Relaxed structures: Fm-3m NdSe(100) on F-43m GaAs(100)

9 cells of NdSe(100) on 10 of GaAs(100), with [01-1] along [02-1]; the film is strained by +0.0% and +0.0% in the plane and +0.2% along its normal. The learned potential PET-MAD placed the film on the substrate, for up to three pairs of terminations. DFT then relaxed up to 6 Å on each side of the interface, with the rest of the substrate held and the rest of the film rigid, and the same atoms of each slab alone.

The interface (80 As, 80 Ga, 36 Nd and 36 Se atoms), relaxed in r2SCAN+rVV10:
232
Lattice="-3.9949 11.9848 0 -11.9848 -3.9949 0 0 0 46.08" pbc="T T F"
Ga -7.989 -0.001 6.725
Ga 0.001 -0.001 6.725
Ga -11.984 3.994 6.725
Ga -3.994 3.994 6.725
Ga -7.989 7.989 6.725
As -7.993 -2.287 6.819
As -11.991 -1.709 6.82
As -11.988 1.708 6.819
As -3.998 1.708 6.819
As -7.996 2.286 6.82
As -7.993 5.702 6.819
As -11.991 6.281 6.82
As -4.001 6.281 6.82
As -3.998 9.698 6.819
As -7.996 10.276 6.82
Ga -9.991 -2 8.327
Ga -5.997 -1.999 8.326
Ga -9.992 1.996 8.326
Ga -5.996 1.995 8.327
Ga -2.002 1.996 8.326
Ga -13.987 5.991 8.326
Ga -9.991 5.99 8.327
Ga -5.997 5.991 8.326
Ga -2.001 5.99 8.327
Ga -5.996 9.985 8.327
As -9.986 -0.004 9.774
As -5.995 -0.003 9.775
As -1.996 -0.004 9.774
As -13.981 3.991 9.774
As -9.99 3.992 9.775
As -5.991 3.991 9.774
As -2 3.992 9.775
As -13.985 7.987 9.775
As -9.986 7.986 9.774
As -5.995 7.987 9.775
Ga -11.985 0 11.182
Ga -7.99 0 11.182
Ga -3.995 0 11.182
Ga 0 0 11.182
Ga -11.985 3.995 11.182
Ga -7.99 3.995 11.182
Ga -3.995 3.995 11.182
Ga -11.985 7.99 11.182
Ga -7.99 7.99 11.182
Ga -3.995 7.99 11.182
As -11.985 -1.998 12.595
As -7.99 -1.997 12.595
As -11.985 1.998 12.595
As -7.99 1.998 12.595
As -3.995 1.998 12.595
As -11.985 5.992 12.595
As -7.99 5.992 12.595
As -3.995 5.992 12.595
As -7.99 9.987 12.595
As -3.995 9.987 12.595
Ga -9.987 -1.997 14.007
Ga -5.992 -1.998 14.007
Ga -9.987 1.998 14.007
Ga -5.992 1.998 14.007
Ga -1.998 1.998 14.007
Ga -13.982 5.992 14.007
Ga -9.987 5.992 14.007
Ga -5.992 5.992 14.007
Ga -1.998 5.992 14.007
Ga -5.992 9.987 14.007
As -9.987 0 15.419
As -5.992 0 15.419
As -1.997 0 15.419
As -13.982 3.995 15.419
As -9.987 3.995 15.419
As -5.992 3.995 15.419
As -1.997 3.995 15.419
As -13.982 7.99 15.419
As -9.987 7.99 15.419
As -5.992 7.99 15.419
Ga -11.985 0 16.832
Ga -7.99 0 16.832
Ga -3.995 0 16.832
Ga 0 0 16.832
Ga -11.985 3.995 16.832
Ga -7.99 3.995 16.832
Ga -3.995 3.995 16.832
Ga -11.985 7.99 16.832
Ga -7.99 7.99 16.832
Ga -3.995 7.99 16.832
As -11.985 -1.998 18.244
As -7.99 -1.997 18.244
As -11.985 1.998 18.244
As -7.99 1.998 18.244
As -3.995 1.998 18.244
As -11.985 5.992 18.244
As -7.99 5.992 18.244
As -3.995 5.992 18.244
As -7.99 9.987 18.244
As -3.995 9.987 18.244
Ga -9.987 -1.997 19.657
Ga -5.992 -1.998 19.657
Ga -9.987 1.998 19.657
Ga -5.992 1.998 19.657
Ga -1.998 1.998 19.657
Ga -13.982 5.992 19.657
Ga -9.987 5.992 19.657
Ga -5.992 5.992 19.657
Ga -1.998 5.992 19.657
Ga -5.992 9.987 19.657
As -9.987 0 21.069
As -5.992 0 21.069
As -1.997 0 21.069
As -13.982 3.995 21.069
As -9.987 3.995 21.069
As -5.992 3.995 21.069
As -1.997 3.995 21.069
As -13.982 7.99 21.069
As -9.987 7.99 21.069
As -5.992 7.99 21.069
Ga -11.98 -0.001 22.467
Ga -7.983 0.01 22.495
Ga -3.996 0.019 22.467
Ga -11.981 3.952 22.476
Ga -7.989 4.014 22.522
Ga -3.999 4.01 22.484
Ga -11.975 8.01 22.454
Ga -7.988 7.971 22.522
Ga -4.001 8.057 22.484
Ga -4.003 11.968 22.48
As -12.036 -2.012 23.849
As -11.96 5.996 23.828
As -8.011 -2.012 23.878
As -11.923 1.965 23.892
As -7.962 2.008 23.927
As -4.031 2.006 23.878
As -4.034 6.057 23.86
As -7.901 10.015 23.884
As -7.988 5.986 24.027
As -3.986 10.025 23.969
Ga -5.935 -1.968 25.187
Ga -2.013 6.011 25.187
Ga -10.073 -1.983 25.259
Ga -2.041 1.976 25.274
Ga -13.88 6.022 25.298
Ga -9.923 1.978 25.383
Ga -5.972 2.118 25.379
Ga -10.118 5.915 25.412
Ga -5.903 6.083 25.447
Ga -5.983 10.032 25.451
As -6.279 0.002 26.647
As -13.509 3.974 26.645
As -2.329 4.014 26.576
As -9.833 8.037 26.685
As -10.026 -0.106 26.766
As -1.759 0.096 26.846
As -14.003 8.057 26.846
As -5.865 4.061 26.95
As -10.084 3.806 26.969
As -6.009 8.058 26.986
Ga -8.072 5.293 27.208
Ga -3.656 8.725 27.408
Ga -4.084 0.173 27.549
Ga -12.226 0.737 27.481
Ga -11.803 9.23 27.516
Nd -13.308 6.075 28.921
Nd -3.665 4.758 29.085
Nd -10.159 -1.816 29.221
Nd -8.763 7.462 29.328
Nd -6.329 -0.527 29.584
Nd -7.659 3.602 29.554
Nd -11.565 2.442 29.736
Nd -2.329 0.833 29.81
Se -12.893 -0.488 30.041
Nd -5.017 8.883 29.961
Se -8.949 0.909 30.064
Se -5.012 2.272 30.08
Se -14.367 3.399 30.117
Se -10.369 5.092 30.148
Se -7.678 10.129 30.054
Se -6.185 6.138 30.163
Se -15.594 7.569 30.168
Se -11.648 8.615 30.163
Se -6.303 -0.452 32.842
Se -7.643 3.546 32.843
Se -10.273 -1.769 32.861
Se -2.297 0.883 32.898
Se -11.611 2.227 32.872
Se -3.615 4.865 32.902
Se -12.968 6.187 32.936
Se -8.934 7.553 32.894
Nd -12.933 -0.449 33.017
Nd -8.956 0.879 33.04
Nd -4.96 2.234 33.028
Nd -14.3 3.537 33.046
Se -4.97 8.879 32.959
Nd -7.643 10.208 33.04
Nd -10.295 4.925 33.056
Nd -6.281 6.181 33.076
Nd -15.582 7.563 33.063
Nd -11.632 8.845 33.056
Se -12.948 -0.456 35.934
Se -8.953 0.875 35.934
Se -4.958 2.207 35.934
Se -14.279 3.539 35.934
Se -10.285 4.87 35.934
Se -6.29 6.202 35.934
Se -15.611 7.534 35.934
Se -11.616 8.865 35.934
Se -7.621 10.197 35.934
Nd -10.284 -1.79 35.977
Nd -6.289 -0.458 35.977
Nd -2.294 0.874 35.977
Nd -11.615 2.205 35.977
Nd -7.62 3.537 35.977
Nd -3.625 4.869 35.977
Nd -12.947 6.2 35.977
Nd -8.952 7.532 35.977
Nd -4.957 8.864 35.977
Nd -12.947 -0.456 38.848
Nd -8.952 0.876 38.848
Nd -4.957 2.208 38.848
Nd -14.279 3.539 38.848
Nd -10.284 4.871 38.848
Nd -6.289 6.203 38.848
Nd -15.611 7.534 38.848
Nd -11.616 8.866 38.848
Nd -7.621 10.198 38.848
Se -10.283 -1.786 39.168
Se -6.288 -0.455 39.168
Se -2.293 0.877 39.168
Se -11.615 2.209 39.168
Se -7.62 3.54 39.168
Se -3.625 4.872 39.168
Se -12.946 6.204 39.168
Se -8.951 7.535 39.168
Se -4.956 8.867 39.168

The strained slab of Fm-3m NdSe(100) alone (36 Nd and 36 Se atoms), relaxed in r2SCAN+rVV10:
72
Lattice="-3.9949 11.9848 0 -11.9848 -3.9949 0 0 0 23.04" pbc="T T F"
Se -12.923 -0.421 6.931
Se -8.928 0.91 6.932
Se -4.933 2.242 6.931
Se -14.254 3.573 6.932
Se -10.259 4.905 6.931
Se -6.264 6.237 6.932
Se -15.586 7.568 6.931
Se -11.591 8.9 6.931
Se -7.596 10.232 6.931
Nd -10.26 -1.753 7.306
Nd -6.264 -0.421 7.306
Nd -2.27 0.91 7.306
Nd -11.591 2.242 7.306
Nd -7.596 3.573 7.306
Nd -3.601 4.905 7.306
Nd -12.923 6.237 7.306
Nd -8.928 7.568 7.306
Nd -4.933 8.9 7.306
Nd -12.923 -0.424 10.016
Nd -8.928 0.909 10.017
Nd -4.933 2.24 10.016
Nd -14.255 3.572 10.016
Nd -10.259 4.904 10.016
Nd -6.265 6.236 10.017
Nd -15.586 7.567 10.016
Nd -11.592 8.898 10.016
Nd -7.596 10.23 10.016
Se -10.259 -1.755 10.135
Se -6.265 -0.424 10.135
Se -2.27 0.908 10.135
Se -11.591 2.24 10.135
Se -7.596 3.572 10.135
Se -3.602 4.903 10.135
Se -12.923 6.235 10.135
Se -8.928 7.567 10.135
Se -4.933 8.898 10.135
Se -12.923 -0.425 13.015
Se -8.928 0.907 13.015
Se -4.933 2.239 13.015
Se -14.255 3.57 13.015
Se -10.26 4.902 13.015
Se -6.265 6.234 13.015
Se -15.587 7.565 13.015
Se -11.592 8.897 13.015
Se -7.597 10.229 13.015
Nd -10.259 -1.758 13.058
Nd -6.264 -0.426 13.058
Nd -2.269 0.905 13.058
Nd -11.591 2.237 13.058
Nd -7.596 3.569 13.058
Nd -3.601 4.9 13.058
Nd -12.922 6.232 13.058
Nd -8.927 7.564 13.058
Nd -4.932 8.895 13.058
Nd -12.923 -0.424 15.928
Nd -8.928 0.908 15.928
Nd -4.933 2.239 15.928
Nd -14.254 3.571 15.928
Nd -10.259 4.903 15.928
Nd -6.264 6.234 15.928
Nd -15.586 7.566 15.928
Nd -11.591 8.898 15.928
Nd -7.596 10.229 15.928
Se -10.258 -1.755 16.249
Se -6.263 -0.423 16.249
Se -2.268 0.909 16.249
Se -11.59 2.24 16.249
Se -7.595 3.572 16.249
Se -3.6 4.904 16.249
Se -12.922 6.235 16.249
Se -8.927 7.567 16.249
Se -4.932 8.899 16.249

The interface (80 As, 80 Ga, 36 Nd and 36 Se atoms), relaxed in r2SCAN+rVV10:
232
Lattice="-3.9949 11.9848 0 -11.9848 -3.9949 0 0 0 48" pbc="T T F"
As -7.987 -2.018 6.578
As -11.982 1.977 6.578
As -3.993 1.977 6.578
As -7.987 5.972 6.578
As -3.993 9.967 6.578
Ga -9.488 -2.001 8.363
Ga -6.496 -2.001 8.37
Ga -13.483 1.994 8.363
Ga -10.49 1.994 8.37
Ga -5.493 1.994 8.363
Ga -2.501 1.994 8.37
Ga -14.485 5.989 8.37
Ga -9.488 5.989 8.363
Ga -6.496 5.989 8.37
Ga -5.493 9.984 8.363
As -9.986 -0.004 9.691
As -5.993 -0.001 9.69
As -1.997 -0.004 9.691
As -13.981 3.991 9.691
As -9.988 3.994 9.69
As -5.991 3.991 9.691
As -1.999 3.994 9.69
As -13.983 7.989 9.69
As -9.986 7.986 9.691
As -5.993 7.989 9.69
Ga -11.985 -3.973 11.123
Ga -11.986 -0.021 11.122
Ga -7.99 0.022 11.123
Ga -3.996 -0.021 11.122
Ga -11.985 4.017 11.123
Ga -7.991 3.974 11.122
Ga -3.995 4.017 11.123
Ga -11.986 7.969 11.122
Ga -7.99 8.012 11.123
Ga -3.996 7.969 11.122
As -11.985 -1.998 12.537
As -7.99 -1.997 12.537
As -11.985 1.998 12.537
As -7.99 1.998 12.537
As -3.995 1.998 12.537
As -11.985 5.992 12.537
As -7.99 5.992 12.537
As -3.995 5.992 12.537
As -7.99 9.987 12.537
As -3.995 9.987 12.537
Ga -9.987 -1.997 13.95
Ga -5.992 -1.998 13.95
Ga -9.987 1.998 13.95
Ga -5.992 1.998 13.95
Ga -1.998 1.998 13.95
Ga -13.982 5.992 13.95
Ga -9.987 5.992 13.95
Ga -5.992 5.992 13.95
Ga -1.998 5.992 13.95
Ga -5.992 9.987 13.95
As -9.987 0 15.362
As -5.992 0 15.362
As -1.997 0 15.362
As -13.982 3.995 15.362
As -9.987 3.995 15.362
As -5.992 3.995 15.362
As -1.997 3.995 15.362
As -13.982 7.99 15.362
As -9.987 7.99 15.362
As -5.992 7.99 15.362
Ga -11.985 0 16.775
Ga -7.99 0 16.775
Ga -3.995 0 16.775
Ga 0 0 16.775
Ga -11.985 3.995 16.775
Ga -7.99 3.995 16.775
Ga -3.995 3.995 16.775
Ga -11.985 7.99 16.775
Ga -7.99 7.99 16.775
Ga -3.995 7.99 16.775
As -11.985 -1.998 18.187
As -7.99 -1.997 18.187
As -11.985 1.998 18.187
As -7.99 1.998 18.187
As -3.995 1.998 18.187
As -11.985 5.992 18.187
As -7.99 5.992 18.187
As -3.995 5.992 18.187
As -7.99 9.987 18.187
As -3.995 9.987 18.187
Ga -9.987 -1.997 19.6
Ga -5.992 -1.998 19.6
Ga -9.987 1.998 19.6
Ga -5.992 1.998 19.6
Ga -1.998 1.998 19.6
Ga -13.982 5.992 19.6
Ga -9.987 5.992 19.6
Ga -5.992 5.992 19.6
Ga -1.998 5.992 19.6
Ga -5.992 9.987 19.6
As -9.987 0 21.012
As -5.992 0 21.012
As -1.997 0 21.012
As -13.982 3.995 21.012
As -9.987 3.995 21.012
As -5.992 3.995 21.012
As -1.997 3.995 21.012
As -13.982 7.99 21.012
As -9.987 7.99 21.012
As -5.992 7.99 21.012
Ga -11.985 0 22.424
Ga -7.99 0 22.424
Ga -3.995 0 22.424
Ga 0 0 22.424
Ga -11.985 3.995 22.424
Ga -7.99 3.995 22.424
Ga -3.995 3.995 22.424
Ga -11.985 7.99 22.424
Ga -7.99 7.99 22.424
Ga -3.995 7.99 22.424
As -11.977 -1.993 23.771
As -7.994 -2.004 23.828
As -8.092 1.998 23.843
As -4.029 1.999 23.799
As -7.948 9.974 23.807
As -3.938 9.968 23.84
As -11.993 1.996 23.866
As -11.932 5.997 23.868
As -8.011 6.002 23.867
As -4.013 6.007 23.892
Ga -6.056 1.988 25.148
Ga -1.996 2.074 25.123
Ga -10.03 -1.979 25.218
Ga -5.95 9.833 25.223
Ga -9.943 9.974 25.192
Ga -13.98 2.052 25.321
Ga -13.917 5.938 25.284
Ga -6.042 6.096 25.321
Ga -10.047 1.936 25.396
Ga -9.967 5.998 25.379
As -1.918 -0.009 26.377
As -6.139 0.015 26.573
As -6.037 3.966 26.618
As -13.908 8.011 26.64
As -1.891 3.955 26.654
As -9.886 8.094 26.739
As -10.115 -0.139 26.784
As -13.881 4.033 26.789
As -10.098 3.981 26.835
As -5.992 8.011 26.9
Ga -3.973 -0.219 27.537
Ga -11.983 -3.786 27.836
Ga -3.967 4.347 27.765
Ga -8.015 3.327 27.852
Ga -8.077 -0.627 28.108
Ga -11.922 8.385 28.092
Ga -3.822 8.246 28.293
Ga -12.083 0.03 28.462
Ga -12.035 3.927 28.546
Ga -8.062 8.055 28.489
As -8.321 1.578 29.429
As -11.709 6.361 29.427
As -0.651 1.632 29.549
As -3.62 5.918 29.464
As -8.024 10.56 29.504
Nd -5.694 8.294 30.722
Nd -12.259 1.819 30.964
Nd -6.668 -0.854 31.113
Nd -9.592 7.005 31.381
Nd -2.7 0.351 31.491
Nd -13.412 5.77 31.697
Nd -10.904 -2.289 31.89
Nd -8.147 2.906 31.914
Nd -4.144 4.534 31.882
Se -6.901 5.712 32.016
Se -5.354 1.713 32.068
Se -10.785 4.276 32.127
Se -12.121 8.568 32.12
Se -4.205 10.837 32.075
Se -9.611 0.302 32.156
Se -1.537 3.233 32.207
Se -2.779 7.203 32.221
Se -8.186 9.507 32.298
Se -10.857 -2.323 34.944
Se -6.82 -0.928 34.934
Se -2.808 0.372 34.861
Se -13.454 5.745 34.895
Se -9.519 7.014 34.92
Se -12.151 1.711 34.988
Se -8.136 3.019 34.95
Se -4.19 4.399 34.953
Se -5.5 8.341 34.995
Nd -9.515 0.351 35.087
Nd -5.456 1.686 35.076
Nd -1.515 3.08 35.106
Nd -10.82 4.341 35.089
Nd -6.861 5.736 35.066
Nd -2.808 7.066 35.105
Nd -12.123 8.414 35.084
Nd -8.162 9.676 35.123
Nd -4.187 10.961 35.068
Nd -10.824 -2.285 38.021
Nd -6.829 -0.953 38.021
Se -9.493 0.38 37.979
Nd -2.834 0.378 38.021
Nd -12.155 1.71 38.021
Se -5.498 1.712 37.979
Nd -8.161 3.042 38.021
Se -1.503 3.043 37.979
Se -10.825 4.375 37.979
Nd -4.166 4.373 38.021
Nd -13.487 5.705 38.021
Se -6.83 5.707 37.979
Nd -9.492 7.037 38.021
Se -2.835 7.038 37.979
Se -12.156 8.37 37.979
Nd -5.497 8.368 38.021
Se -8.161 9.702 37.979
Se -4.167 11.033 37.979
Nd -9.493 0.381 40.892
Nd -5.498 1.712 40.892
Nd -1.503 3.044 40.892
Nd -10.824 4.376 40.892
Nd -6.829 5.707 40.892
Nd -2.834 7.039 40.892
Nd -12.156 8.371 40.892
Nd -8.161 9.702 40.892
Nd -4.166 11.034 40.892
Se -10.823 -2.282 41.212
Se -6.828 -0.95 41.212
Se -2.833 0.382 41.212
Se -12.155 1.713 41.212
Se -8.16 3.045 41.212
Se -4.165 4.377 41.212
Se -13.487 5.708 41.212
Se -9.492 7.04 41.212
Se -5.497 8.372 41.212
